Relaxed structures: Pm-3m TbHg(110) on F-43m GaP(110)

1 cell of TbHg(110) on 1 of GaP(110), with [001] along [1-10]; the film is strained by +4.0% and +4.0% in the plane and −3.3% along its normal. The learned potential PET-MAD placed the film on the substrate, for up to three pairs of terminations. DFT then relaxed up to 6 Å on each side of the interface, with the rest of the substrate held and the rest of the film rigid, and the same atoms of each slab alone.

The interface (10 Ga, 5 Hg, 10 P and 5 Tb atoms), relaxed in r2SCAN+rVV10:
30
Lattice="3.8427 0 0 0 5.4344 0 0 0 43.2" pbc="T T F"
P 3.837 1.202 6.779
Ga 1.916 2.338 7.379
Ga 3.842 0.001 8.829
P 1.919 4.078 8.915
P 3.842 1.336 10.806
Ga 1.922 2.704 10.843
Ga 0 0 12.742
P 1.921 4.076 12.742
P 0 1.359 14.663
Ga 1.921 2.717 14.663
Ga 0 0 16.585
P 1.921 4.076 16.585
P 0 1.359 18.506
Ga 1.921 2.717 18.506
P 1.922 4.077 20.419
Ga 0.001 5.429 20.431
Ga 1.922 2.732 22.34
P 0.001 1.367 22.353
P 1.923 4.028 24.303
Ga 0.002 0.217 24.405
Tb 0.002 3.106 26.198
Hg 1.924 0.624 26.575
Hg 1.925 3.403 28.826
Tb 0.003 0.561 28.914
Hg 1.925 0.414 31.376
Tb 0.004 3.132 31.376
Tb 0.009 0.408 33.915
Hg 1.918 3.129 33.908
Hg 1.921 0.414 36.437
Tb 0 3.127 36.358

The strained slab of Pm-3m TbHg(110) alone (5 Hg and 5 Tb atoms), relaxed in r2SCAN+rVV10:
10
Lattice="3.8427 0 0 0 5.4344 0 0 0 24" pbc="T T F"
Hg 1.925 0.488 7.039
Tb 0.005 3.202 7.028
Tb 0.005 0.484 9.474
Hg 1.927 3.203 9.464
Hg 1.927 0.486 11.999
Tb 0.006 3.203 11.999
Tb 0.011 0.48 14.538
Hg 1.92 3.2 14.531
Tb 0.002 3.199 16.982
Hg 1.923 0.486 17.06
